Relaxed point defects in PbZn7Mg24O32 (Pm-3m)

Each is one defect in a periodic cell, named by the atoms that it adds and removes. Nearby atoms may have rearranged, and its site needn't be the most stable one. Unless it was free, the lattice is the bulk crystal's, which may come from another functional.

One O vacancy (Mg48O63Pb2Zn14, charge +2), loosely relaxed in r2SCAN:
127
Lattice="8.5446 8.5446 0 8.5446 0 -8.5446 0 8.5446 -8.5446" pbc="T T T"
O 10.654 10.644 -14.99
O 12.803 12.812 -14.957
O 14.968 14.949 -14.952
Mg 12.839 14.951 -14.953
Mg 6.41 8.544 -14.922
Mg 12.796 10.688 -14.947
Mg 14.935 12.811 -14.944
Mg 17.075 14.883 -14.885
O 8.539 8.544 -14.834
Mg 10.709 8.544 -14.72
O 8.546 6.377 -12.818
Mg 10.685 6.389 -12.783
O 6.352 8.544 -12.814
Zn 8.51 8.544 -12.821
O 10.727 8.544 -12.76
Zn 12.83 8.544 -12.778
O 8.547 10.711 -12.818
Mg 10.685 10.698 -12.784
O 12.804 10.678 -12.823
Mg 14.935 10.69 -12.823
O 10.695 12.816 -12.819
Zn 12.817 12.816 -12.818
O 14.926 12.817 -12.818
Zn 17.073 12.816 -12.818
Mg 14.935 14.943 -12.813
O 12.803 14.955 -12.814
O 8.526 8.543 -10.88
Mg 17.075 10.749 -10.751
O 8.547 4.272 -10.712
Mg 10.686 4.306 -10.7
O 6.384 6.416 -10.675
Mg 8.534 6.365 -10.724
O 10.687 6.419 -10.67
Mg 6.346 8.544 -10.723
Mg 10.748 8.545 -10.7
O 12.87 8.544 -10.668
O 6.386 10.672 -10.674
Mg 8.536 10.722 -10.725
O 10.688 10.67 -10.671
Mg 12.838 10.681 -10.683
O 14.968 10.683 -10.685
O 8.547 12.815 -10.714
Mg 10.685 12.782 -10.701
O 12.803 12.821 -10.68
Mg 14.934 12.821 -10.691
Mg 12.797 14.946 -10.69
O 4.19 8.545 -10.647
O 10.654 14.989 -10.645
Mg 6.409 2.169 -8.545
O 8.539 2.253 -8.546
Mg 10.707 2.368 -8.546
O 6.351 4.276 -8.546
Zn 8.51 4.267 -8.546
O 10.727 4.328 -8.546
Zn 12.83 4.312 -8.546
O 8.523 6.208 -8.546
O 4.189 6.444 -8.546
Mg 6.346 6.368 -8.546
Mg 10.75 6.388 -8.546
O 12.872 6.422 -8.546
Pb 0.389 8.54 -8.545
Zn 4.279 8.545 -8.546
O 6.219 8.542 -8.546
Pb 8.555 8.545 -8.546
O 10.91 8.545 -8.546
Zn 12.901 8.544 -8.546
O 15.161 8.545 -8.547
O 4.191 10.646 -8.547
Mg 6.347 10.72 -8.545
Mg 10.746 10.697 -8.546
O 12.87 10.665 -8.546
O 8.528 10.879 -8.546
O 6.353 12.811 -8.546
Zn 8.511 12.819 -8.546
O 10.726 12.757 -8.546
Zn 12.83 12.774 -8.546
Mg 10.709 14.717 -8.546
O 8.537 14.83 -8.546
Mg 6.409 14.92 -8.546
Mg 4.294 2.136 -6.408
O 6.423 2.138 -6.406
O 4.257 4.276 -6.411
Mg 6.389 4.277 -6.4
O 8.546 4.272 -6.38
Mg 10.685 4.306 -6.392
O 2.109 6.444 -6.446
Mg 4.253 6.4 -6.402
O 6.385 6.415 -6.417
Mg 8.535 6.365 -6.367
O 10.688 6.418 -6.421
O 4.19 8.544 -6.446
Mg 6.347 8.544 -6.37
Mg 10.749 8.544 -6.391
O 12.871 8.543 -6.424
O 6.385 10.672 -6.417
Mg 8.535 10.722 -6.368
O 10.688 10.669 -6.42
O 8.546 12.815 -6.378
Mg 10.684 12.781 -6.391
Mg 8.53 2.204 -6.341
O 8.526 8.544 -6.211
O 4.259 2.133 -4.269
Mg 6.39 2.146 -4.268
O 2.151 4.272 -4.273
Zn 4.272 4.272 -4.274
O 6.382 4.272 -4.273
Zn 8.528 4.271 -4.274
O 4.259 6.41 -4.278
Mg 6.39 6.398 -4.279
O 8.547 6.377 -4.274
Mg 10.685 6.389 -4.308
O 6.352 8.544 -4.279
Zn 8.51 8.544 -4.27
O 10.727 8.543 -4.331
Zn 12.83 8.544 -4.315
O 8.547 10.711 -4.274
Mg 10.685 10.698 -4.307
Mg 10.708 8.544 -2.372
O 8.538 8.544 -2.256
Mg 8.53 6.338 -2.206
Mg 6.409 8.544 -2.171
O 2.11 2.099 -2.101
Mg 4.253 2.144 -2.145
O 4.259 4.268 -2.135
Mg 6.391 4.267 -2.147
Mg 4.294 6.407 -2.138
O 6.423 6.405 -2.14

One O vacancy (Mg48O63Pb2Zn14, charge +1, atomic moments summing to 0.6 μB), loosely relaxed in r2SCAN:
127
Lattice="8.5446 8.5446 0 8.5446 0 -8.5446 0 8.5446 -8.5446" pbc="T T T"
O 10.662 10.659 -14.976
Mg 12.832 14.951 -14.953
O 14.965 14.95 -14.953
Mg 6.406 8.544 -14.93
Mg 12.805 10.69 -14.945
O 12.809 12.817 -14.948
Mg 14.94 12.815 -14.947
Mg 17.079 14.89 -14.891
O 8.548 8.542 -14.799
Mg 10.736 8.542 -14.758
O 8.548 6.37 -12.817
Mg 10.688 6.391 -12.79
O 6.361 8.544 -12.821
Zn 8.518 8.544 -12.818
O 10.724 8.544 -12.773
Zn 12.832 8.544 -12.783
O 8.548 10.717 -12.818
Mg 10.688 10.696 -12.791
O 12.809 10.688 -12.818
Mg 14.94 10.688 -12.82
O 10.695 12.816 -12.819
Zn 12.819 12.816 -12.818
O 14.932 12.817 -12.819
Zn 17.077 12.816 -12.818
O 12.81 14.944 -12.821
Mg 14.94 14.946 -12.817
O 8.536 8.543 -10.878
O 8.549 4.273 -10.72
Mg 10.688 4.3 -10.699
O 6.392 6.412 -10.678
Mg 8.535 6.361 -10.729
O 10.682 6.417 -10.672
O 4.232 8.544 -10.716
Mg 6.332 8.543 -10.722
Mg 10.743 8.544 -10.707
O 12.854 8.544 -10.685
O 6.393 10.675 -10.676
Mg 8.536 10.727 -10.729
O 10.682 10.672 -10.673
Mg 12.831 10.683 -10.685
O 14.965 10.682 -10.684
Mg 17.078 10.743 -10.745
O 8.548 12.815 -10.72
Mg 10.688 12.789 -10.699
O 12.81 12.815 -10.692
Mg 14.94 12.819 -10.689
Mg 12.806 14.942 -10.693
O 10.664 14.971 -10.664
Mg 6.405 2.161 -8.545
O 8.545 2.292 -8.546
Mg 10.733 2.332 -8.545
O 6.362 4.269 -8.546
Zn 8.517 4.272 -8.546
O 10.726 4.317 -8.546
Zn 12.832 4.306 -8.546
O 8.534 6.211 -8.546
O 4.234 6.372 -8.546
Mg 6.333 6.368 -8.546
Mg 10.745 6.383 -8.546
O 12.855 6.406 -8.546
Pb 0.369 8.543 -8.544
Zn 4.122 8.542 -8.546
O 6.135 8.541 -8.546
Pb 8.519 8.545 -8.546
O 10.889 8.545 -8.546
Zn 12.896 8.545 -8.546
O 15.007 8.543 -8.546
O 4.231 10.712 -8.546
Mg 6.331 10.719 -8.545
Mg 10.742 10.704 -8.546
O 12.854 10.683 -8.546
O 8.536 10.877 -8.546
O 6.361 12.82 -8.546
Zn 8.519 12.817 -8.546
O 10.724 12.771 -8.546
Zn 12.832 12.781 -8.546
O 8.549 14.799 -8.545
Mg 10.738 14.757 -8.545
Mg 6.406 14.929 -8.546
Mg 4.286 2.138 -6.407
O 6.42 2.137 -6.407
O 4.265 4.27 -6.4
Mg 6.395 4.274 -6.402
O 8.548 4.273 -6.372
Mg 10.688 4.299 -6.393
O 2.12 6.426 -6.427
Mg 4.262 6.397 -6.399
O 6.394 6.412 -6.414
Mg 8.536 6.361 -6.363
O 10.683 6.417 -6.419
O 4.233 8.544 -6.376
Mg 6.332 8.543 -6.371
Mg 10.744 8.544 -6.385
O 12.855 8.544 -6.407
O 6.393 10.675 -6.415
Mg 8.536 10.727 -6.364
O 10.682 10.671 -6.418
O 8.548 12.816 -6.372
Mg 10.688 12.788 -6.393
Mg 8.533 2.198 -6.347
O 8.536 8.544 -6.213
O 4.265 2.143 -4.274
Mg 6.395 2.143 -4.271
O 2.151 4.271 -4.273
Zn 4.274 4.271 -4.273
O 6.387 4.272 -4.273
Zn 8.533 4.272 -4.274
O 4.265 6.399 -4.271
Mg 6.396 6.401 -4.275
O 8.548 6.37 -4.274
Mg 10.688 6.391 -4.302
O 6.362 8.544 -4.271
Zn 8.517 8.544 -4.273
O 10.725 8.544 -4.319
Zn 12.832 8.544 -4.309
O 8.549 10.717 -4.275
Mg 10.688 10.696 -4.301
O 8.547 8.542 -2.292
Mg 10.735 8.542 -2.334
Mg 8.534 6.345 -2.201
Mg 6.405 8.544 -2.162
O 2.118 2.114 -2.116
Mg 4.261 2.145 -2.147
O 4.265 4.272 -2.144
Mg 6.396 4.27 -2.145
Mg 4.286 6.406 -2.139
O 6.419 6.406 -2.139

One Mg vacancy (Mg47O64Pb2Zn14, charge -2), loosely relaxed in r2SCAN:
127
Lattice="8.5446 8.5446 0 8.5446 0 -8.5446 0 8.5446 -8.5446" pbc="T T T"
Zn 12.815 12.816 -17.085
O 10.829 10.659 -14.975
O 14.932 14.93 -14.955
Mg 6.384 8.577 -14.887
Mg 10.703 8.578 -14.885
Mg 12.828 10.689 -14.946
Mg 10.618 12.737 -14.949
O 12.825 12.824 -14.942
Mg 14.934 12.821 -14.947
Mg 12.812 14.937 -14.944
O 8.545 8.311 -14.708
Mg 10.616 10.686 -12.897
O 8.543 6.322 -12.803
O 6.354 8.541 -12.814
O 10.734 8.542 -12.813
Zn 12.815 8.551 -12.819
Zn 8.544 8.656 -12.839
O 12.825 10.692 -12.812
Mg 14.934 10.688 -12.814
O 10.693 12.811 -12.824
Zn 12.807 12.805 -12.829
O 14.925 12.807 -12.828
Mg 10.679 14.932 -12.821
O 12.81 14.933 -12.815
Mg 14.956 14.946 -12.825
O 8.544 10.716 -12.67
O 8.544 8.509 -10.876
O 8.544 4.287 -10.771
Mg 8.543 6.341 -10.749
O 6.398 6.408 -10.682
O 10.688 6.409 -10.682
O 4.271 8.539 -10.726
Mg 6.353 8.547 -10.748
Mg 10.735 8.548 -10.747
O 12.817 8.539 -10.727
Mg 14.914 8.548 -10.716
O 6.406 10.676 -10.659
O 10.682 10.677 -10.661
Mg 12.811 10.691 -10.698
O 14.933 10.679 -10.703
Mg 8.544 10.755 -10.695
O 8.544 12.837 -10.713
Mg 10.679 12.813 -10.703
O 12.81 12.82 -10.702
Mg 14.956 12.81 -10.689
Mg 12.814 14.942 -10.693
O 10.683 14.952 -10.682
O 8.547 2.383 -8.78
O 8.543 6.213 -8.583
O 4.271 6.364 -8.552
O 12.817 6.364 -8.552
O 2.334 8.532 -8.561
Pb 8.545 8.536 -8.555
O 14.753 8.527 -8.561
O 4.284 10.725 -8.565
Mg 6.348 10.742 -8.552
Mg 10.737 10.739 -8.553
O 12.802 10.725 -8.565
Zn 8.544 12.851 -8.558
O 8.542 14.804 -8.551
Mg 6.383 2.205 -8.512
Mg 10.702 2.205 -8.513
Zn 4.273 4.271 -8.54
O 6.354 4.277 -8.548
O 10.734 4.277 -8.548
Mg 6.354 6.343 -8.543
Mg 10.736 6.342 -8.543
Mg 2.174 6.373 -8.542
Mg 14.914 6.375 -8.541
O 6.213 8.541 -8.548
O 10.875 8.545 -8.548
Zn 4.27 8.553 -8.538
Zn 12.818 8.553 -8.538
O 8.545 10.892 -8.538
O 6.369 12.823 -8.546
O 10.719 12.822 -8.546
Pb 8.539 0.175 -8.373
Zn 8.544 4.25 -8.429
Mg 4.263 2.144 -6.402
O 6.262 2.115 -6.43
Mg 6.47 4.193 -6.404
Mg 2.153 4.275 -6.402
O 4.262 4.279 -6.398
O 8.544 4.421 -6.373
O 2.156 6.386 -6.412
Mg 4.277 6.392 -6.399
O 6.407 6.429 -6.414
O 10.682 6.429 -6.414
O 4.284 8.526 -6.365
O 12.803 8.525 -6.365
O 6.415 10.673 -6.418
Mg 8.546 10.732 -6.358
O 10.677 10.672 -6.417
O 8.543 12.806 -6.374
Mg 8.544 6.396 -6.333
Mg 6.349 8.537 -6.35
Mg 10.738 8.537 -6.35
Mg 8.543 14.874 -6.344
O 8.544 8.552 -6.199
Mg 6.471 2.141 -4.352
Zn 8.543 4.191 -4.353
Zn 4.273 0.006 -4.275
Mg 2.153 2.144 -4.269
O 4.263 2.148 -4.267
Zn -0.001 4.273 -4.273
O 2.163 4.263 -4.283
Zn 4.281 4.261 -4.285
O 6.395 4.266 -4.279
Mg 2.132 6.401 -4.28
O 4.277 6.389 -4.271
Mg 6.409 6.387 -4.277
O 8.544 6.378 -4.253
O 6.369 8.545 -4.268
O 10.719 8.545 -4.268
O 8.543 10.715 -4.285
Zn 8.544 8.532 -4.24
O 8.544 8.539 -2.286
Mg 2.173 0.005 -2.172
O 2.156 2.134 -2.16
Mg 4.276 2.146 -2.154
O 4.278 4.275 -2.158
Mg 6.409 4.269 -2.159
Mg 8.543 6.378 -2.168
Mg 8.544 10.747 -2.217
Mg 2.131 4.265 -2.145
Mg 4.274 6.397 -2.149
O 6.403 6.407 -2.139

One Mg vacancy (Mg47O64Pb2Zn14, charge -1, atomic moments summing to 1 μB), relaxed in r2SCAN:
127
Lattice="8.5446 8.5446 0 8.5446 0 -8.5446 0 8.5446 -8.5446" pbc="T T T"
Mg 10.729 10.756 -17.055
Zn 12.816 12.816 -17.084
O 10.825 10.657 -14.978
O 14.938 14.94 -14.959
Mg 10.729 8.581 -14.879
Mg 12.829 10.69 -14.945
Mg 10.62 12.742 -14.947
O 12.828 12.825 -14.949
Mg 14.936 12.821 -14.946
Mg 12.808 14.936 -14.944
O 8.545 8.333 -14.793
Zn 8.544 8.657 -12.859
Mg 10.62 10.689 -12.893
Zn 8.544 4.277 -12.813
O 8.544 6.346 -12.815
O 6.37 8.541 -12.822
O 10.718 8.541 -12.821
Zn 12.815 8.551 -12.819
O 12.828 10.688 -12.811
Mg 14.936 10.69 -12.815
O 10.689 12.812 -12.824
Zn 12.806 12.806 -12.829
O 14.933 12.81 -12.825
Mg 10.679 14.931 -12.824
O 12.811 14.94 -12.815
Mg 14.952 14.946 -12.823
O 8.544 10.707 -12.679
O 8.544 8.508 -10.88
O 8.544 4.275 -10.744
Mg 8.543 6.346 -10.744
O 6.399 6.407 -10.684
O 10.689 6.407 -10.683
O 4.264 8.539 -10.712
Mg 6.358 8.548 -10.745
Mg 10.73 8.549 -10.744
O 12.824 8.539 -10.712
Mg 14.903 8.548 -10.73
O 6.406 10.677 -10.661
O 10.682 10.678 -10.663
Mg 12.807 10.692 -10.699
O 14.938 10.676 -10.696
Mg 8.544 10.753 -10.696
O 8.544 12.844 -10.696
Mg 10.679 12.811 -10.704
O 12.811 12.82 -10.696
Mg 14.952 12.813 -10.689
Mg 12.816 14.941 -10.694
O 10.681 14.957 -10.678
O 8.542 2.296 -8.757
O 8.542 6.21 -8.582
O 4.264 6.378 -8.551
O 12.824 6.378 -8.551
O 2.258 8.536 -8.554
Pb 8.544 8.535 -8.555
O 14.83 8.537 -8.554
O 4.282 10.713 -8.566
Mg 6.355 10.737 -8.552
Mg 10.732 10.736 -8.552
O 12.805 10.713 -8.566
Zn 8.545 12.858 -8.556
O 8.544 14.877 -8.551
Mg 6.359 2.211 -8.51
Zn 4.273 4.271 -8.539
O 6.37 4.268 -8.549
O 10.718 4.268 -8.549
Mg 6.358 6.346 -8.542
Mg 10.73 6.345 -8.542
Mg 2.185 6.36 -8.542
Mg 14.903 6.361 -8.542
O 6.212 8.54 -8.547
O 10.875 8.545 -8.548
Zn 4.258 8.552 -8.538
Zn 12.83 8.553 -8.538
O 8.547 10.887 -8.537
O 6.382 12.828 -8.545
O 10.706 12.828 -8.545
Pb 8.543 0.132 -8.415
Zn 8.543 4.231 -8.434
Mg 4.258 2.146 -6.399
O 6.262 2.113 -6.432
Mg 6.468 4.197 -6.401
Mg 2.152 4.276 -6.4
O 4.26 4.28 -6.402
O 8.543 4.411 -6.383
O 2.15 6.395 -6.414
Mg 4.281 6.391 -6.398
O 6.406 6.428 -6.412
O 10.682 6.429 -6.414
O 4.283 8.525 -6.377
Mg 6.355 8.538 -6.354
Mg 10.733 8.538 -6.354
O 12.805 8.525 -6.377
O 6.412 10.676 -6.415
Mg 8.544 10.729 -6.361
O 10.676 10.676 -6.414
O 8.544 12.814 -6.384
Mg 6.359 0.036 -6.335
Mg 8.544 6.394 -6.338
Mg 8.544 14.869 -6.339
O 8.544 8.553 -6.204
Zn 8.544 4.185 -4.361
Zn 4.272 0.006 -4.275
Mg 2.152 2.145 -4.269
O 4.26 2.142 -4.265
Mg 6.468 2.144 -4.348
O 2.155 4.265 -4.28
Zn 4.282 4.261 -4.284
O 6.398 4.267 -4.278
Mg 2.136 6.401 -4.278
O 4.277 6.395 -4.27
Mg 6.409 6.387 -4.279
O 6.381 8.546 -4.262
O 10.706 8.545 -4.262
O 8.544 10.706 -4.276
O 8.544 6.394 -4.247
Zn 8.544 8.535 -4.233
Mg 2.185 0.003 -2.185
O 2.15 2.131 -2.151
Mg 4.28 2.147 -2.154
Mg 6.409 4.267 -2.158
Mg 8.544 6.366 -2.18
O 8.544 8.539 -2.215
Mg 8.543 10.75 -2.221
Mg 2.136 4.267 -2.144
O 4.277 4.275 -2.149
Mg 4.272 6.396 -2.149
O 6.407 6.412 -2.133

One interstitial O atom (Mg48O65Pb2Zn14, charge -2), loosely relaxed in r2SCAN:
129
Lattice="8.5446 8.5446 0 8.5446 0 -8.5446 0 8.5446 -8.5446" pbc="T T T"
Mg 14.945 14.945 -17.07
Pb 8.613 8.613 -17.007
Mg 10.799 10.796 -17.025
Zn 12.845 12.844 -17.047
O 9.807 9.813 -15.767
O 14.919 14.919 -14.953
Mg 12.921 10.758 -14.878
Mg 10.759 12.916 -14.878
O 12.944 12.943 -14.939
Mg 14.973 12.856 -14.931
Mg 12.856 14.971 -14.931
O 8.259 8.261 -14.688
O 11.119 11.113 -14.566
Zn 8.557 4.283 -12.801
O 8.57 6.332 -12.781
Mg 6.417 6.416 -12.818
Zn 4.283 8.556 -12.8
O 6.332 8.569 -12.781
Zn 8.562 8.561 -12.849
O 10.739 8.551 -12.799
Zn 12.848 8.584 -12.792
O 8.55 10.738 -12.801
Mg 14.975 10.704 -12.775
Mg 10.764 10.764 -12.755
Zn 8.584 12.847 -12.791
Zn 12.821 12.82 -12.825
O 14.96 12.833 -12.798
Mg 10.704 14.973 -12.775
O 12.833 14.958 -12.798
O 12.938 10.697 -12.702
O 10.698 12.935 -12.703
O 8.563 8.561 -10.895
Mg 6.416 4.275 -10.676
O 8.569 4.306 -10.746
Mg 4.275 6.415 -10.677
O 6.431 6.43 -10.661
Mg 8.553 6.351 -10.741
O 10.689 6.426 -10.664
O 12.819 8.54 -10.713
O 4.307 8.568 -10.746
Mg 6.353 8.552 -10.741
Mg 10.748 8.554 -10.741
Mg 14.948 8.562 -10.687
O 6.427 10.688 -10.664
Mg 8.554 10.747 -10.742
O 10.691 10.691 -10.658
Mg 12.855 10.705 -10.669
O 14.927 10.683 -10.706
O 8.541 12.818 -10.713
O 12.835 12.835 -10.68
Mg 10.705 12.855 -10.669
Mg 8.563 14.948 -10.687
O 10.684 14.927 -10.705
Mg 10.733 17.082 -10.736
O 8.287 2.402 -8.792
O 2.404 8.293 -8.789
O 12.818 6.382 -8.552
Pb 8.54 8.538 -8.559
Mg 14.885 10.736 -8.559
O 6.383 12.818 -8.552
Mg 10.736 14.888 -8.559
Zn 4.286 4.286 -8.539
O 6.337 4.309 -8.522
Zn 8.556 4.255 -8.535
O 10.738 4.301 -8.532
O 8.559 6.206 -8.529
O 4.309 6.338 -8.523
Mg 6.354 6.353 -8.539
Mg 10.749 6.36 -8.541
Zn 4.258 8.555 -8.536
O 6.208 8.557 -8.529
O 10.868 8.565 -8.531
Zn 12.806 8.55 -8.545
O 14.709 8.565 -8.522
O 4.303 10.737 -8.534
Mg 6.362 10.749 -8.542
Mg 10.748 10.748 -8.535
O 12.81 10.744 -8.53
O 8.565 10.867 -8.532
Zn 8.552 12.806 -8.544
O 10.744 12.811 -8.53
O 8.566 14.709 -8.523
Mg 4.286 2.161 -6.385
O 6.408 2.162 -6.385
Mg 2.161 4.287 -6.385
O 4.28 4.281 -6.366
Mg 6.4 4.286 -6.395
O 8.549 4.302 -6.351
O 2.162 6.41 -6.385
Mg 4.286 6.402 -6.395
O 6.426 6.425 -6.4
O 10.69 6.445 -6.4
O 4.306 8.548 -6.351
Mg 14.876 8.527 -6.354
O 6.447 10.689 -6.4
O 10.689 10.689 -6.401
Mg 8.528 14.878 -6.354
Mg 8.528 2.263 -6.298
Mg 8.549 6.36 -6.342
Mg 2.268 8.537 -6.297
Mg 6.363 8.548 -6.342
Mg 10.748 8.559 -6.34
O 12.808 8.563 -6.346
Mg 8.56 10.747 -6.341
O 8.564 12.809 -6.347
O 8.561 8.56 -6.226
Mg 6.4 2.149 -4.261
Mg 2.161 2.16 -4.251
O 4.279 2.18 -4.261
O 2.181 4.279 -4.261
Zn 4.288 4.287 -4.253
O 6.404 4.287 -4.257
Mg 2.15 6.402 -4.262
O 4.288 6.404 -4.257
Mg 6.415 6.415 -4.252
O 8.541 6.383 -4.27
O 6.385 8.54 -4.27
Zn 8.553 8.552 -4.282
O 10.743 8.564 -4.274
O 8.565 10.741 -4.275
O 8.568 8.566 -2.377
Mg 8.538 10.732 -2.193
O 2.16 2.159 -2.121
Mg 4.277 2.151 -2.131
Mg 2.151 4.276 -2.13
O 4.288 4.287 -2.136
Mg 6.415 4.29 -2.13
Mg 4.291 6.414 -2.13
O 6.424 6.423 -2.122

One interstitial O atom (Mg48O65Pb2Zn14, charge -1, atomic moments summing to 0.9 μB), loosely relaxed in r2SCAN:
129
Lattice="8.5446 8.5446 0 8.5446 0 -8.5446 0 8.5446 -8.5446" pbc="T T T"
Zn 12.844 12.843 -17.056
Mg 14.935 14.934 -17.077
Pb 8.654 8.652 -16.977
O 9.918 9.918 -15.696
Mg 12.922 10.735 -14.9
Mg 14.965 12.849 -14.93
Mg 10.736 12.921 -14.9
O 12.913 12.912 -14.929
O 14.925 14.924 -14.949
Mg 17.067 14.889 -14.886
Mg 12.85 14.964 -14.93
Mg 14.888 17.066 -14.886
O 8.305 8.306 -14.689
O 11.079 11.077 -14.574
Zn 8.552 4.284 -12.803
O 8.564 6.342 -12.783
Mg 6.412 6.412 -12.811
Zn 4.284 8.552 -12.804
O 6.342 8.564 -12.782
Zn 8.552 8.551 -12.826
O 10.738 8.553 -12.802
Zn 12.846 8.577 -12.791
O 8.553 10.737 -12.802
Mg 14.966 10.704 -12.784
Zn 8.577 12.845 -12.791
Zn 12.826 12.825 -12.811
O 14.957 12.831 -12.802
Mg 10.705 14.965 -12.784
O 12.832 14.957 -12.802
Mg 10.736 10.736 -12.727
O 12.911 10.703 -12.727
O 10.704 12.91 -12.727
O 8.561 8.56 -10.881
Mg 6.411 4.279 -10.679
O 8.564 4.306 -10.745
Mg 4.279 6.411 -10.679
O 6.425 6.425 -10.665
Mg 8.55 6.359 -10.732
O 10.691 6.423 -10.666
Mg 6.36 8.55 -10.732
Mg 10.749 8.548 -10.726
O 12.827 8.543 -10.705
O 4.307 8.563 -10.745
Mg 14.936 8.556 -10.698
O 6.425 10.691 -10.666
Mg 8.549 10.749 -10.726
O 10.69 10.689 -10.656
Mg 12.849 10.704 -10.673
O 14.928 10.685 -10.706
Mg 17.07 10.747 -10.739
O 8.544 12.826 -10.705
Mg 10.705 12.848 -10.672
O 12.832 12.831 -10.68
Mg 8.556 14.936 -10.698
O 10.685 14.927 -10.706
Mg 10.747 17.069 -10.739
O 8.316 2.401 -8.77
O 2.402 8.317 -8.771
Mg 14.891 10.749 -8.567
Mg 10.749 14.892 -8.567
Zn 4.285 4.284 -8.539
O 6.342 4.307 -8.526
Zn 8.55 4.269 -8.541
O 10.737 4.292 -8.536
O 8.557 6.211 -8.53
O 4.307 6.342 -8.527
Mg 6.36 6.36 -8.54
Mg 10.75 6.368 -8.543
O 12.826 6.385 -8.547
Zn 4.27 8.549 -8.541
Pb 8.548 8.548 -8.543
O 14.785 8.547 -8.54
O 6.213 8.557 -8.53
O 10.888 8.559 -8.534
Zn 12.841 8.551 -8.54
O 4.293 10.736 -8.536
Mg 6.369 10.749 -8.543
Mg 10.746 10.746 -8.535
O 12.821 10.731 -8.532
O 8.56 10.888 -8.534
O 6.387 12.826 -8.547
Zn 8.552 12.841 -8.54
O 10.732 12.821 -8.532
O 8.548 14.785 -8.541
Mg 4.284 2.157 -6.388
O 6.404 2.154 -6.391
Mg 2.157 4.284 -6.388
O 4.278 4.278 -6.371
Mg 6.396 4.291 -6.397
O 8.552 4.294 -6.353
O 2.156 6.405 -6.391
Mg 4.293 6.396 -6.397
O 6.424 6.422 -6.397
O 10.689 6.439 -6.401
O 4.295 8.551 -6.353
O 12.821 8.558 -6.358
O 6.44 10.688 -6.4
O 10.688 10.688 -6.401
O 8.559 12.821 -6.358
Mg 8.47 2.256 -6.297
Mg 8.547 6.369 -6.341
Mg 2.258 8.471 -6.297
Mg 6.37 8.545 -6.341
Mg 10.747 8.556 -6.343
Mg 8.557 10.746 -6.343
O 8.558 8.557 -6.204
Mg 6.396 2.147 -4.254
Mg 2.157 2.157 -4.258
O 4.278 2.173 -4.265
O 2.173 4.277 -4.265
Zn 4.286 4.285 -4.258
O 6.406 4.283 -4.262
Mg 2.148 6.396 -4.254
O 4.283 6.406 -4.262
Mg 6.411 6.411 -4.254
O 8.544 6.387 -4.262
O 6.388 8.543 -4.263
O 10.731 8.559 -4.266
O 8.56 10.731 -4.266
Zn 8.552 8.551 -4.249
O 8.549 8.549 -2.303
Mg 4.289 2.148 -2.145
O 2.154 2.153 -2.133
Mg 2.149 4.288 -2.144
O 4.283 4.282 -2.138
Mg 6.411 4.29 -2.134
Mg 4.29 6.41 -2.134
O 6.417 6.417 -2.128
Mg 2.25 2.248 -0.053
